Relaxed point defects in AgAlZn2TeS3 (Pmn21)

Each is one defect in a periodic cell, named by the atoms that it adds and removes. Nearby atoms may have rearranged, and its site needn't be the most stable one. Unless it was free, the lattice is the bulk crystal's, which may come from another functional.

Te in place of one Ag atom (Ag5Al6S18Te7Zn12, charge +2, atomic moments summing to 0.6 μB), relaxed in r2SCAN:
48
Lattice="0 6.9817 -6.4469 8.0416 0 -6.4469 -8.0416 -6.9817 -6.4469" pbc="T T T"
Te 0.008 -1.06 -16.835
Al 0.026 1.413 -16.028
S 0.022 -5.535 -13.826
S 0.062 1.423 -13.745
S 5.922 4.642 -13.731
S -2.118 -2.383 -13.643
S 2.037 -2.386 -13.636
Te -4.022 1.046 -13.553
Te 4.148 1.012 -13.553
Ag -0.05 -1.017 -12.966
Zn -1.839 -4.559 -12.811
Al -4.003 -1.449 -12.822
Zn 1.967 2.379 -12.81
Zn -1.859 2.18 -12.713
S 4.064 5.536 -10.554
S -1.839 -4.645 -10.458
S -4.046 -1.491 -10.546
S 3.963 -1.466 -10.528
S 1.926 2.365 -10.474
S 1.88 -4.603 -10.443
S -1.875 2.356 -10.4
S 6.154 2.433 -10.443
Te -0.045 -1.054 -10.116
Ag -4.002 -5.97 -9.853
Ag -4.097 0.971 -9.852
Ag 4.047 0.999 -9.852
Zn -2.222 -2.539 -9.64
Zn -5.965 -2.404 -9.554
Al 0.043 1.531 -9.596
Zn 2.255 4.485 -9.615
Zn 2.125 -2.486 -9.524
Zn 5.953 4.607 -9.544
S 0.117 1.748 -7.309
S 2.166 4.637 -7.285
S -2.365 -2.656 -7.208
S 2.237 -2.451 -7.192
Te 4.084 1.078 -7.114
Te -0.565 -0.811 -6.848
Ag 0.03 5.973 -6.725
Zn -6.145 -4.573 -6.351
Al 4.068 -1.42 -6.368
Al -4.151 -1.484 -6.33
Zn 2.087 2.527 -6.294
Zn -1.872 2.561 -6.306
S 1.923 2.406 -3.98
Te -0.035 -1.048 -3.938
Zn -2.224 -2.468 -3.164
Al 0.005 1.557 -3.183

Te in place of one Zn atom (Ag6Al6S18Te7Zn11, charge +2), relaxed in r2SCAN:
48
Lattice="0 6.9817 -6.4469 8.0416 0 -6.4469 -8.0416 -6.9817 -6.4469" pbc="T T T"
Te -0.044 -1.049 -16.778
S 2.014 2.27 -16.551
Al -0.03 1.418 -15.95
S -0.171 -5.669 -13.873
S 2.204 -2.136 -13.825
S -2.134 -2.387 -13.687
S -0.042 1.466 -13.7
S 5.88 4.614 -13.676
Te -3.948 1.078 -13.636
Te 4.025 1.133 -13.504
Ag -0.038 -1.011 -13.05
Zn -1.988 -4.554 -12.783
Al -4.03 -1.539 -12.834
Zn 1.869 2.448 -12.757
Zn -1.809 2.577 -12.715
S -3.991 -1.489 -10.594
S 4.008 -1.523 -10.553
S 6.135 2.384 -10.474
S 4.025 5.516 -10.527
S -1.837 -4.596 -10.441
S -1.867 2.388 -10.425
S 1.888 2.376 -10.43
Te 0.023 -1.099 -10.316
Ag -4.042 -5.961 -9.984
Ag 3.998 0.968 -9.901
Zn -5.946 -2.387 -9.751
Ag -3.806 0.872 -9.75
Zn -2.106 -2.435 -9.584
Al 0.018 1.442 -9.597
Zn 2.127 4.536 -9.59
Zn 5.897 4.518 -9.592
Zn 2.135 -2.394 -9.473
S -0.023 1.486 -7.337
S 2.129 -2.371 -7.154
S -2.138 -2.346 -7.239
S 2.139 4.575 -7.234
Te 4.001 1.06 -7.134
Ag 0.003 -0.964 -6.648
Ag 0.009 5.857 -6.627
Zn 1.879 2.401 -6.374
Zn -1.879 2.478 -6.364
Te -6.24 -4.444 -6.266
Al 4.023 -1.444 -6.348
Al -3.934 -1.344 -6.346
S 1.865 2.395 -4.008
Te -0.003 -1.105 -3.902
Al -0.037 1.414 -3.291
Zn -2.133 -2.42 -3.114

Te in place of one Zn atom (Ag6Al6S18Te7Zn11, charge +1, atomic moments summing to 0.6 μB), relaxed in r2SCAN:
48
Lattice="0 6.9817 -6.4469 8.0416 0 -6.4469 -8.0416 -6.9817 -6.4469" pbc="T T T"
Te -0.037 -1.052 -16.814
S 1.99 2.253 -16.564
Al -0.04 1.405 -15.94
S -0.162 -5.685 -13.853
S 2.191 -1.969 -13.878
S -2.111 -2.435 -13.694
S -0.033 1.496 -13.7
S 5.888 4.611 -13.692
Te -4.006 1.061 -13.573
Te 4.078 1.143 -13.521
Ag -0.11 -0.957 -13.04
Al -3.973 -1.466 -12.866
Zn -2.001 -4.595 -12.801
Zn 1.899 2.423 -12.77
Zn -1.924 2.454 -12.758
Te 1.445 -4.11 -12.607
S -3.96 -1.515 -10.609
S 4.005 -1.545 -10.574
S -1.841 -4.618 -10.451
S 6.161 2.377 -10.474
S 4.039 5.5 -10.535
S -1.849 2.378 -10.429
S 1.908 2.366 -10.434
Te 0.032 -1.095 -10.295
Ag -4.019 -5.987 -9.873
Ag 4.027 0.946 -9.896
Zn -5.924 -2.383 -9.754
Ag -3.831 0.869 -9.801
Zn -2.104 -2.461 -9.576
Al 0.03 1.446 -9.595
Zn 2.14 4.531 -9.585
Zn 5.92 4.521 -9.589
Zn 2.136 -2.435 -9.462
S 0.008 1.489 -7.333
S -2.126 -2.384 -7.231
S 2.194 4.564 -7.239
S 2.136 -2.383 -7.144
Te 3.98 1.036 -7.131
Ag 0.047 5.821 -6.669
Ag -0.004 -0.976 -6.648
Al -3.924 -1.354 -6.38
Zn 1.901 2.42 -6.351
Zn -1.852 2.479 -6.365
Al 4.032 -1.459 -6.349
S 1.888 2.388 -3.994
Te 0.01 -1.095 -3.898
Al -0.009 1.421 -3.257
Zn -2.126 -2.436 -3.137

Te in place of one Al atom (Ag6Al5S18Te7Zn12, charge +1), loosely relaxed in r2SCAN:
48
Lattice="0 6.9817 -6.4469 8.0416 0 -6.4469 -8.0416 -6.9817 -6.4469" pbc="T T T"
Te -0.024 -1.046 -16.805
Te -0.026 1.703 -15.964
S 0.005 -5.464 -13.772
S -2.185 -2.38 -13.696
S 5.906 4.609 -13.652
Te -3.954 1.046 -13.631
Te 4.053 1.056 -13.507
S 0.004 1.225 -13.405
Zn -1.978 -4.572 -12.939
Ag 0.004 -1.282 -12.93
Al -4.047 -1.434 -12.839
Zn -1.898 2.402 -12.717
Zn 1.92 2.384 -12.718
S 2.235 -4.584 -10.592
S -2.259 -4.548 -10.619
S -4.031 -1.401 -10.572
S 3.965 5.498 -10.574
S 4.073 -1.455 -10.549
S -1.819 2.431 -10.393
S 1.889 2.392 -10.388
S 6.164 2.454 -10.447
Te 0.017 -1.132 -10.22
Ag -4.244 -6.019 -9.916
Ag 4.035 1.032 -9.922
Ag -3.83 0.992 -9.789
Zn 2.221 -2.459 -9.584
Zn -2.197 -2.426 -9.592
Al 0.021 1.435 -9.563
Zn 2.08 4.559 -9.552
Zn 5.811 4.577 -9.563
Zn -5.85 -2.394 -9.548
S 0 1.451 -7.303
S -2.126 -2.452 -7.238
S 2.141 -2.471 -7.229
S -5.848 -2.375 -7.235
Te 3.966 1.015 -7.167
S 2.116 4.608 -7.205
Ag 0.014 -1.05 -6.652
Ag -0.008 6.011 -6.679
Zn -6.049 -4.566 -6.471
Al -3.96 -1.468 -6.365
Al 3.996 -1.49 -6.394
Zn -1.873 2.444 -6.358
Zn 1.895 2.431 -6.376
S 1.806 2.49 -4.023
Te 0.009 -1.011 -3.884
Zn -2.086 -2.382 -3.102
Al -0.024 1.494 -3.148

Ag in place of one S atom (Ag7Al6S17Te6Zn12, charge +1), relaxed in r2SCAN:
48
Lattice="0 6.9817 -6.4469 8.0416 0 -6.4469 -8.0416 -6.9817 -6.4469" pbc="T T T"
Ag 2.335 2.167 -16.926
Te -0.018 -1.012 -16.773
Al 0.043 1.532 -16.039
S -0.072 -5.534 -13.805
S -0.032 1.499 -13.759
S -2.17 -2.367 -13.688
S 2.091 -2.339 -13.68
S 5.862 4.599 -13.652
Te 3.965 1.081 -13.527
Te -4.036 1.079 -13.45
Ag -0.06 -0.972 -13.101
Zn -1.931 -4.527 -12.81
Al -4.053 -1.487 -12.83
Zn -1.887 2.487 -12.793
Zn 1.829 2.471 -12.773
S 3.986 -1.563 -10.553
S -4.046 -1.547 -10.563
S -1.863 -4.587 -10.465
S 6.14 2.402 -10.457
S 4.007 5.546 -10.525
S -1.812 2.417 -10.441
S 1.926 2.384 -10.435
Te -0.008 -1.07 -10.347
Ag 4.05 0.933 -9.884
Ag -4.03 -5.934 -9.82
Ag -3.455 0.697 -9.679
Zn -2.13 -2.459 -9.581
Zn -5.992 -2.425 -9.598
Al 0.058 1.459 -9.587
Zn 2.118 4.554 -9.566
Zn 5.894 4.566 -9.592
Zn 2.073 -2.372 -9.506
S -0.019 1.487 -7.328
S -2.179 -2.363 -7.236
S 2.112 -2.359 -7.184
S 2.114 4.587 -7.218
Te 4.013 1.07 -7.117
Zn -6.199 -4.533 -6.643
Ag -0.045 -0.976 -6.626
Ag -0.019 5.947 -6.628
Al -4.052 -1.455 -6.379
Zn -1.912 2.442 -6.354
Al 4.005 -1.426 -6.347
Zn 1.895 2.416 -6.35
S 1.858 2.385 -3.991
Te -0.019 -1.078 -3.879
Al -0.036 1.445 -3.184
Zn -2.131 -2.407 -3.088

Ag in place of one S atom (Ag7Al6S17Te6Zn12, charge +3), loosely relaxed in r2SCAN:
48
Lattice="0 6.9817 -6.4469 8.0416 0 -6.4469 -8.0416 -6.9817 -6.4469" pbc="T T T"
Te -0.134 -0.907 -16.805
Al -1.257 1.075 -15.488
Ag 1.853 0.289 -15.177
S 0.076 -5.542 -13.845
S -2.058 -2.42 -13.708
S 2.154 -2.393 -13.672
S -0.061 1.581 -13.663
Te -3.661 1.005 -13.647
S 5.915 4.662 -13.607
Te 3.989 1.131 -13.499
Ag -0.022 -0.962 -13.108
Zn -1.788 -4.559 -12.851
Al -3.949 -1.543 -12.879
Zn 1.906 2.593 -12.743
Zn -1.826 2.673 -12.59
S -4.043 -1.45 -10.623
S -1.888 -4.409 -10.509
S 4.055 -1.509 -10.539
S 6.109 2.334 -10.502
S 4.05 5.56 -10.479
Te -0.028 -1.001 -10.36
S 1.922 2.427 -10.435
S -1.861 2.48 -10.328
Ag -4.043 -5.872 -10.043
Ag 3.964 0.961 -9.841
Ag -3.583 0.807 -9.72
Zn -5.933 -2.381 -9.609
Al 0.044 1.518 -9.587
Zn 5.879 4.438 -9.592
Zn -2.154 -2.331 -9.54
Zn 2.139 4.581 -9.547
Zn 2.165 -1.754 -9.341
Zn -5.875 -4.672 -7.328
S 0.041 1.515 -7.329
S -2.152 -2.294 -7.216
S 2.166 4.621 -7.204
S 2.153 -2.258 -7.134
Te 4.099 1.104 -7.098
Ag 0.053 5.97 -6.701
Ag -0.036 -0.908 -6.613
Zn 1.963 2.441 -6.38
Zn -1.79 2.528 -6.369
Al -4.03 -1.427 -6.349
Al 4.062 -1.379 -6.29
S 1.829 2.451 -3.994
Te 0.026 -1.078 -3.893
Al -0.057 1.415 -3.218
Zn -2.09 -2.33 -3.027

Ag in place of one S atom (Ag7Al6S17Te6Zn12, charge -1), relaxed in r2SCAN:
48
Lattice="0 6.9817 -6.4469 8.0416 0 -6.4469 -8.0416 -6.9817 -6.4469" pbc="T T T"
Te 0.022 -1.245 -17.041
Al 0.044 1.223 -16.1
S 0.091 -5.466 -13.834
S -2.162 -2.448 -13.766
Ag 0.012 1.179 -13.675
S 5.822 4.571 -13.637
Te -3.694 1.111 -13.498
Te 3.695 1.143 -13.414
Ag 0.059 -1.475 -13.137
Zn -1.832 -4.579 -12.831
Al -3.934 -1.381 -12.835
Zn -1.369 2.882 -12.455
Zn 1.151 2.994 -12.411
S 1.868 -4.643 -10.55
S -3.962 -1.496 -10.566
S 3.979 -1.525 -10.602
S 4.013 5.522 -10.562
S -1.793 -4.631 -10.518
S 6.151 2.331 -10.465
Te 0.007 -0.983 -10.416
S -1.992 2.386 -10.227
S 1.892 2.452 -10.234
Ag 3.992 0.936 -9.915
Ag -3.938 -5.97 -9.795
Zn -5.895 -2.481 -9.678
Ag -4.147 0.937 -9.714
Zn 5.938 4.53 -9.673
Zn -2.057 -2.476 -9.624
Zn 2.062 -2.504 -9.65
Al -0.036 1.524 -9.509
Zn 2.156 4.618 -9.477
S -5.795 -2.485 -7.33
S -2.138 -2.256 -7.268
S 2.116 -2.295 -7.276
S -0.053 1.527 -7.255
S 2.216 4.638 -7.165
Te 4.059 1.074 -7.137
Ag -0.038 5.996 -6.876
Ag 0.005 -0.938 -6.598
Zn -5.928 -4.663 -6.428
Al -4.035 -1.371 -6.437
Al 3.982 -1.42 -6.38
Zn -2.083 2.338 -6.387
Zn 1.926 2.44 -6.368
S 1.934 2.3 -4.03
Te -0.035 -1.092 -3.833
Al 0.012 1.454 -3.195
Zn -2.226 -2.414 -3.062

Ag in place of one S atom (Ag7Al6S17Te6Zn12, charge -3), loosely relaxed in r2SCAN:
48
Lattice="0 6.9817 -6.4469 8.0416 0 -6.4469 -8.0416 -6.9817 -6.4469" pbc="T T T"
Te 0.066 -1.196 -16.948
Al 0.09 1.379 -16.028
S 0.097 -5.532 -13.886
S -2.035 -2.383 -13.7
Ag 0.369 0.506 -13.585
S 5.918 4.563 -13.649
Te -3.706 1.094 -13.469
Te 3.596 1.149 -13.387
Zn -1.817 -4.557 -12.942
Al -3.891 -1.45 -12.847
Zn 1.164 2.886 -12.337
Zn -1.34 1.881 -12.139
Te 0.032 -0.795 -10.869
S -1.805 -4.697 -10.656
S 1.917 -4.705 -10.657
S -3.919 -1.577 -10.6
S 3.945 -1.634 -10.631
S 6.159 2.328 -10.463
S 4.103 5.527 -10.462
S 1.897 2.415 -10.142
Ag 4.016 0.792 -9.991
S -2.004 2.262 -9.969
Ag -3.875 -5.927 -9.793
Zn -1.801 -2.455 -9.766
Ag -4.268 0.807 -9.698
Zn -5.857 -2.476 -9.619
Zn 6.03 4.528 -9.564
Zn 2.181 4.61 -9.478
Al -0.002 1.399 -9.41
Zn 1.138 -2.85 -9.302
Ag -0.557 -3.89 -7.729
S -2.218 -1.917 -7.489
S -5.913 -2.428 -7.308
Te 4.083 1.055 -7.189
S -0.022 1.413 -7.16
S 2.235 4.603 -7.159
S 2.32 -2.346 -7.095
Ag 0.006 5.961 -6.771
Ag 0.093 -1.146 -6.596
Zn -5.975 -4.586 -6.485
Al -4.092 -1.413 -6.422
Zn -2.103 2.32 -6.406
Zn 1.96 2.39 -6.362
Al 4.13 -1.405 -6.287
S 1.951 2.286 -4.021
Te -0.022 -1.137 -3.832
Al 0.019 1.41 -3.235
Zn -2.269 -2.438 -3.128

Ag in place of one S atom (Ag7Al6S17Te6Zn12, charge +2, atomic moments summing to 0.5 μB), loosely relaxed in r2SCAN:
48
Lattice="0 6.9817 -6.4469 8.0416 0 -6.4469 -8.0416 -6.9817 -6.4469" pbc="T T T"
Te 0.036 -1.051 -16.903
Al -1.236 0.879 -15.534
Ag 1.821 0.41 -15.3
S -0.026 -5.5 -13.842
S -2.074 -2.341 -13.723
S 2.107 -2.321 -13.7
S -0.064 1.634 -13.701
Te 3.968 1.135 -13.577
S 5.899 4.664 -13.631
Te -3.928 1.102 -13.4
Ag -0.035 -0.869 -13.108
Zn -1.874 -4.5 -12.855
Al -3.967 -1.488 -12.85
Zn 1.88 2.579 -12.743
Zn -1.881 2.615 -12.638
S -3.975 -1.537 -10.584
S 4.061 -1.527 -10.584
S -1.742 -4.467 -10.532
S 6.133 2.345 -10.51
S 4.08 5.576 -10.479
Te -0.004 -1.006 -10.354
S 1.941 2.422 -10.434
S -1.829 2.47 -10.349
Ag -3.669 0.84 -9.86
Ag 4.004 0.942 -9.863
Ag -3.924 -5.874 -9.808
Zn -5.903 -2.475 -9.639
Al 0.061 1.511 -9.585
Zn 5.96 4.498 -9.617
Zn 2.178 4.582 -9.558
Zn -2.089 -2.432 -9.538
Zn 2.201 -1.764 -9.346
S 0.019 1.518 -7.326
S -2.155 -2.299 -7.216
S 2.19 4.602 -7.219
S 2.164 -2.258 -7.14
Te 4.068 1.097 -7.12
Zn -6.081 -4.562 -6.878
Ag 0.061 5.991 -6.799
Ag -0.047 -0.913 -6.61
Al -4.046 -1.409 -6.399
Zn 1.939 2.434 -6.354
Zn -1.828 2.522 -6.384
Al 4.064 -1.365 -6.285
S 1.908 2.348 -3.998
Te 0.034 -1.077 -3.878
Al -0.02 1.439 -3.22
Zn -2.085 -2.344 -3.052

Ag in place of one S atom (Ag7Al6S17Te6Zn12, charge -2, atomic moments summing to 0.6 μB), loosely relaxed in r2SCAN:
48
Lattice="0 6.9817 -6.4469 8.0416 0 -6.4469 -8.0416 -6.9817 -6.4469" pbc="T T T"
Te -0.008 -1.047 -16.835
Al 0.067 1.608 -16.122
S 0.068 -5.485 -13.872
S 2.112 -2.288 -13.75
S -2.096 -2.327 -13.68
Ag 0.364 0.284 -13.7
S 5.931 4.589 -13.656
Te -3.757 1.123 -13.506
Te 3.791 1.096 -13.415
Zn -1.854 -4.508 -12.946
Al -3.991 -1.407 -12.887
Zn 1.552 2.472 -12.467
Zn -1.342 1.551 -12.164
S -1.868 -4.562 -10.651
S 1.937 -4.621 -10.73
Te 0.027 -0.94 -10.656
S 3.984 -1.633 -10.63
S -4.052 -1.446 -10.628
S 4.049 5.539 -10.481
S 6.154 2.385 -10.444
S 1.915 2.358 -10.157
S -1.927 2.266 -10.047
Ag 4.087 0.772 -9.931
Ag -3.894 -5.914 -9.82
Zn -2.059 -2.346 -9.796
Ag -4.255 0.962 -9.724
Zn -5.932 -2.408 -9.626
Zn 2.129 4.581 -9.523
Zn 5.96 4.573 -9.546
Al 0.02 1.374 -9.379
Zn 1.246 -2.892 -9.214
Ag -0.411 -4.047 -7.573
S -2.168 -2.191 -7.471
Te 4.058 1.061 -7.159
S 2.15 4.614 -7.185
S 2.296 -2.421 -7.066
S -0.01 1.387 -7.133
Ag -0.013 6.013 -6.692
Zn -6.006 -4.488 -6.562
Ag 0.062 -1.196 -6.629
Al -4.003 -1.473 -6.409
Zn -2.007 2.392 -6.367
Al 4.112 -1.414 -6.303
Zn 1.943 2.418 -6.344
S 1.926 2.362 -3.998
Te -0.02 -1.105 -3.862
Al 0.008 1.44 -3.223
Zn -2.208 -2.435 -3.15

Ag in place of one Te atom (Ag7Al6S18Te5Zn12, charge +1), relaxed in r2SCAN:
48
Lattice="0 6.9817 -6.4469 8.0416 0 -6.4469 -8.0416 -6.9817 -6.4469" pbc="T T T"
Te -0.001 -1.049 -16.76
Al -0.026 1.456 -15.999
S 0.002 -5.517 -13.78
S -0.009 1.472 -13.728
S 5.9 4.58 -13.668
S -2.13 -2.383 -13.631
S 2.136 -2.383 -13.636
Te -4.014 1.075 -13.557
Te 4.032 1.073 -13.545
Ag 0.003 -1.024 -13.254
Zn -1.884 -4.566 -12.813
Al -4.018 -1.442 -12.814
Zn -1.91 2.433 -12.774
Zn 1.91 2.419 -12.777
S 1.798 -4.53 -10.457
S 4.031 -1.496 -10.541
S -4.012 -1.408 -10.532
S 4.026 5.487 -10.54
S -1.864 -4.548 -10.443
Ag 0.011 -1.138 -10.393
S -1.878 2.344 -10.44
S 1.877 2.347 -10.441
S 6.179 2.378 -10.448
Ag -4.025 -5.991 -9.886
Ag 4.023 1.001 -9.853
Ag -4.102 1.107 -9.865
Zn -5.919 -2.425 -9.566
Al 0.002 1.355 -9.639
Zn 2.117 4.532 -9.563
Zn 5.923 4.535 -9.569
Zn -2.273 -2.494 -9.509
Zn 2.269 -2.507 -9.493
S 0.012 1.468 -7.371
S -2.131 -2.373 -7.216
S 2.134 -2.382 -7.209
S 2.155 4.591 -7.208
Te 4.035 1.064 -7.091
Ag 0.017 -0.969 -6.669
Ag 0.001 5.961 -6.64
Zn -6.148 -4.569 -6.375
Al 4.041 -1.453 -6.364
Al -4.021 -1.434 -6.372
Zn -1.869 2.418 -6.353
Zn 1.903 2.424 -6.351
S 1.888 2.4 -3.993
Te 0.011 -1.074 -3.895
Al 0.011 1.446 -3.156
Zn -2.086 -2.454 -3.119

Ag in place of one Te atom (Ag7Al6S18Te5Zn12, charge -1), relaxed in r2SCAN:
48
Lattice="0 6.9817 -6.4469 8.0416 0 -6.4469 -8.0416 -6.9817 -6.4469" pbc="T T T"
Te 0.087 -1.194 -16.746
Al 0.022 1.311 -16.069
S 0.018 -5.501 -13.796
S 0.001 1.514 -13.788
S 2.143 -2.412 -13.652
S 5.86 4.63 -13.683
S -2.091 -2.392 -13.642
Te -3.972 1.057 -13.513
Te 4.021 1.07 -13.526
Ag 0.045 -0.973 -13.222
Zn -1.874 -4.582 -12.792
Zn 1.91 2.48 -12.77
Al -3.944 -1.453 -12.718
Zn -1.886 2.498 -12.747
S 4.06 5.534 -10.556
S -1.878 -4.81 -10.465
S -3.736 -1.613 -10.489
S 3.705 -1.543 -10.509
S 6.129 2.368 -10.456
S 1.932 -4.797 -10.437
Ag 0.004 -0.849 -10.379
S -1.952 2.533 -10.429
S 1.906 2.565 -10.441
Ag 3.869 0.936 -9.905
Ag -4.108 -5.986 -9.817
Ag -3.908 0.861 -9.849
Al -0.011 1.52 -9.796
Zn -5.718 -2.454 -9.573
Zn 5.929 4.524 -9.571
Zn 2.114 4.686 -9.552
Zn -1.376 -2.73 -9.458
Zn 1.396 -2.719 -9.472
S 0 1.569 -7.435
S -2.152 -2.354 -7.181
S 2.095 -2.348 -7.203
S 2.207 4.657 -7.184
Te 4.024 1.087 -7.134
Ag -0.014 -0.873 -6.679
Ag -0.015 5.978 -6.627
Al 3.991 -1.43 -6.387
Zn -1.876 2.446 -6.38
Zn 1.888 2.459 -6.405
Zn -6.124 -4.592 -6.324
Al -4.044 -1.453 -6.295
S 1.876 2.386 -4.037
Te -0.076 -1.024 -3.874
Zn -2.339 -2.31 -3.156
Al -0.014 1.478 -3.176

Ag in place of one Te atom (Ag7Al6S18Te5Zn12, charge -3), loosely relaxed in r2SCAN:
48
Lattice="0 6.9817 -6.4469 8.0416 0 -6.4469 -8.0416 -6.9817 -6.4469" pbc="T T T"
S 1.989 2.13 -16.846
Te 0.008 -1.169 -16.633
Al 0.035 1.383 -16.022
S 0.06 -5.519 -13.815
S 0.049 1.507 -13.759
S -2.314 -2.563 -13.747
S 5.96 4.657 -13.628
S 2.124 -2.387 -13.521
Te -3.936 1.042 -13.474
Te 4.087 0.987 -13.515
Zn -1.892 -4.706 -12.85
Al -4.045 -1.497 -12.75
Zn 1.989 2.335 -12.681
Zn -1.789 2.587 -12.708
Ag -1.185 -0.417 -12.412
Zn -1.529 -2.41 -10.633
S -1.842 -4.788 -10.52
S -4 -1.651 -10.516
S 3.907 -1.534 -10.485
S 4.073 5.615 -10.502
S 6.123 2.341 -10.441
S -1.85 2.534 -10.367
S 1.944 2.589 -10.373
Ag 0.322 -0.871 -10.315
Ag -3.792 0.834 -9.853
Ag 3.849 0.928 -9.884
Ag -4.063 -5.871 -9.775
Al 0.08 1.426 -9.696
Zn 5.866 4.485 -9.591
Zn 2.081 4.739 -9.592
Zn 1.697 -2.655 -9.433
Zn -5.863 -2.466 -9.399
Ag 0.101 -1.095 -7.565
S -2.15 -2.392 -7.258
S -0.003 1.555 -7.319
S 2.096 4.659 -7.217
S 2.301 -2.532 -7.073
Te 3.969 1.025 -7.111
Ag 0.018 6.024 -6.494
Zn -1.872 2.447 -6.358
Zn 1.856 2.479 -6.358
Zn -6.096 -4.545 -6.274
Al -3.951 -1.549 -6.288
Al 4.07 -1.471 -6.315
Te -0.036 -1.008 -4.073
S 1.86 2.401 -3.991
Al -0.014 1.423 -3.194
Zn -2.166 -2.297 -3.122

Ag in place of one Te atom (Ag7Al6S18Te5Zn12, charge -2, atomic moments summing to 0.5 μB), relaxed in r2SCAN:
48
Lattice="0 6.9817 -6.4469 8.0416 0 -6.4469 -8.0416 -6.9817 -6.4469" pbc="T T T"
Te -0.023 -1.081 -16.64
Al 0.007 1.477 -16.001
S 0.052 -5.515 -13.793
S -2.378 -2.565 -13.736
S 0.028 1.455 -13.727
S 5.98 4.601 -13.611
S 2.135 -2.367 -13.508
Te 4.099 0.972 -13.526
Te -3.962 1.055 -13.485
Zn -1.883 -4.682 -12.805
Al -4.15 -1.489 -12.815
Zn 1.98 2.274 -12.7
Zn -1.781 2.568 -12.699
Ag -1.25 -0.486 -12.498
S -4.188 -1.53 -10.561
S -1.853 -4.604 -10.474
Zn -1.898 -2.181 -10.546
S 4.065 -1.551 -10.494
S 4.048 5.578 -10.486
S 1.914 -4.642 -10.376
Ag 0.279 -0.992 -10.421
S -1.809 2.423 -10.358
S 1.962 2.443 -10.379
S 6.174 2.356 -10.429
Ag 4.008 0.929 -9.87
Ag -3.954 0.974 -9.864
Ag -3.999 -5.887 -9.796
Al 0.103 1.342 -9.626
Zn 5.882 4.508 -9.584
Zn 2.067 4.637 -9.618
Zn -5.957 -2.467 -9.385
Zn 2.049 -2.377 -9.403
Ag 0.161 -1.131 -7.679
S -2.114 -2.419 -7.304
S 0.015 1.474 -7.306
S 2.026 4.594 -7.247
S 2.319 -2.566 -7.052
Te 4.003 1.004 -7.093
Ag 0.011 6.022 -6.496
Zn -6.109 -4.531 -6.272
Al -3.911 -1.564 -6.329
Al 4.097 -1.496 -6.297
Zn -1.86 2.4 -6.341
Zn 1.883 2.426 -6.338
Te 0.001 -1.034 -4.091
S 1.877 2.397 -3.971
Al 0.015 1.393 -3.173
Zn -2.037 -2.389 -3.091

Ag in place of one Te atom (Ag7Al6S18Te5Zn12, charge -4, atomic moments summing to 0.5 μB), loosely relaxed in r2SCAN:
48
Lattice="0 6.9817 -6.4469 8.0416 0 -6.4469 -8.0416 -6.9817 -6.4469" pbc="T T T"
S 2.015 2.122 -16.837
Te -0.039 -1.103 -16.596
Al 0.01 1.482 -16.044
S 0.063 -5.544 -13.784
S -2.36 -2.609 -13.784
S 0.013 1.617 -13.804
S 5.967 4.584 -13.572
Te -3.957 1.031 -13.502
S 2.047 -2.361 -13.428
Te 4.052 0.989 -13.431
Zn -1.87 -4.679 -12.821
Al -4.009 -1.5 -12.695
Zn 1.941 2.368 -12.654
Zn -1.836 2.563 -12.648
Ag -1.307 -0.336 -12.524
Ag 0.731 -0.838 -10.886
S -1.802 -4.576 -10.523
Zn -1.515 -1.988 -10.496
S -4.079 -1.62 -10.462
S 4.063 5.626 -10.512
S 4.034 -1.596 -10.362
S 6.131 2.314 -10.416
S -1.794 2.423 -10.327
S 1.906 2.638 -10.339
Ag 3.666 0.866 -9.855
Ag -3.94 -5.82 -9.818
Ag -3.75 0.821 -9.754
Al 0.135 1.235 -9.709
Zn 5.848 4.473 -9.618
Zn 1.829 -2.593 -9.505
Zn 2.095 4.759 -9.51
Zn -5.925 -2.448 -9.339
Ag -0.225 -1.308 -8.345
S 0.049 1.436 -7.308
S 2.24 -2.498 -7.105
S -2.249 -2.415 -7.127
Te 4.005 1.013 -7.081
S 2.114 4.643 -7.142
Ag 0.022 5.992 -6.455
Zn -6.093 -4.553 -6.256
Al 4.045 -1.506 -6.331
Zn -1.807 2.348 -6.337
Zn 1.847 2.441 -6.317
Al -4.02 -1.55 -6.17
Te -0.001 -1.012 -4.052
S 1.865 2.402 -3.937
Al -0.008 1.409 -3.164
Zn -2.022 -2.4 -3.063

Ag in place of one Zn atom (Ag7Al6S18Te6Zn11, charge -1), loosely relaxed in r2SCAN:
48
Lattice="0 6.9817 -6.4469 8.0416 0 -6.4469 -8.0416 -6.9817 -6.4469" pbc="T T T"
Te -0.009 -1.037 -16.788
Al 0.021 1.472 -15.99
S -0.123 -5.616 -13.856
S -2.106 -2.419 -13.674
S 2.138 -2.218 -13.735
S -0.008 1.492 -13.726
S 5.882 4.61 -13.695
Te -3.958 1.019 -13.573
Te 4.066 1.099 -13.526
Ag -0.009 -0.987 -13.05
Al -3.967 -1.448 -12.853
Zn -1.867 -4.579 -12.809
Zn -1.927 2.402 -12.792
Zn 1.91 2.428 -12.804
S -4.001 -1.512 -10.583
S 4.007 -1.483 -10.558
S 6.152 2.405 -10.471
S 4.03 5.494 -10.546
S -1.85 -4.605 -10.449
S -1.879 2.388 -10.434
S 1.882 2.387 -10.441
Te 0.006 -1.066 -10.288
S 1.922 -4.615 -10.249
Ag -4.036 -5.967 -9.864
Ag 4.017 0.996 -9.85
Ag -4.008 0.942 -9.847
Zn -2.129 -2.454 -9.577
Zn -5.925 -2.404 -9.583
Al -0.003 1.461 -9.605
Zn 2.124 4.549 -9.568
Zn 5.938 4.563 -9.573
Zn 2.13 -2.459 -9.524
S -0.001 1.502 -7.34
S -2.164 -2.4 -7.225
S 2.145 -2.368 -7.17
S 2.177 4.585 -7.223
Te 4.011 1.069 -7.089
Ag -0.032 -0.992 -6.67
Ag 0.012 5.937 -6.646
Al -4.033 -1.437 -6.393
Al 4.028 -1.442 -6.361
Zn -1.883 2.467 -6.36
Ag -6.197 -4.513 -6.3
Zn 1.9 2.431 -6.343
S 1.853 2.395 -4.001
Te 0.005 -1.077 -3.916
Zn -2.131 -2.417 -3.153
Al -0.036 1.444 -3.17
